Triclinic In2SnGeAs2 from first principles

In2SnGeAs2 was modelled from AuSnAs (C2; itself a constructed crystal) by replacing 50% of the Sn by Ge in an ordered pattern, then replacing Au by In.

How was it computed?
PBEsol: plane-wave DFT (our DFT code), gave the structure
MACE-MPA-0: machine-learned potential, relaxed for itself
TASK: meta-GGA DFT (VASP), at the PBEsol geometry
r2SCAN: meta-GGA DFT (GPAW), relaxed for itself

Computing times, on virtual CPUs of a shared AMD EPYC server
Method | k-points | One run
PBEsol (our DFT code) | 8×8×7 | 3.6 min on 1 CPU
TASK (VASP) | 8×8×7 | not given
r2SCAN (GPAW) | 8×8×7 | not given
HSE12 (our DFT code) | 5×5×4 | 2.2 min on 2 CPUs
HSE06 (our DFT code) | 5×5×4 | 2 min on 2 CPUs
MACE-MPA-0 | n/a | under 1 s on 1 CPU
One run is the wall time to compute the 6-atom cell from scratch, at fixed geometry with those k-points, plus any analysis of its bands, orbitals and charges, which differs between methods.

The cell's proportions changed by 51% as it relaxed. TASK is a meta-GGA for band gaps, whose exchange depends strongly on the kinetic energy density, with LDA correlation. The density of states is a broadened average over interpolated bands, and can be 20% or more from the value at the Fermi level itself.

Where are the atoms?
The crystal is triclinic (P1). Its primitive cell in POSCAR format:
In2SnGeAs2
1.0
-3.2418 3.2737 0.3911
-3.1965 -3.2284 0.378
-2.9707 0.0233 7.4266
As Ge Sn In
2 1 1 2
Direct
0.9031 0.6693 0.5959
0.339 0.1061 0.3924
0.1453 0.3523 0.1249
0.6141 0.8324 0.9013
0.7847 0.7652 0.2511
0.2424 0.2462 0.7344

What does the calculation predict?
Formation energy (eV/atom): PBEsol gives 0.058, MACE-MPA-0 gives 0.052, r2SCAN gives 0.024
Volume per atom (Å³): PBEsol gives 24.67, MACE-MPA-0 gives 26.43, r2SCAN gives 25.76
Bulk modulus (GPa): MACE-MPA-0 gives 34
Density of states at E_F (states/eV per atom): PBEsol gives 0.22, TASK gives 0.12, r2SCAN gives 0.12

It has no band gap in PBEsol.

What is known of its stability?
At 0 K, MACE-MPA-0 finds a vibration that is very soft or unstable. In PBEsol it is unstable against its elements.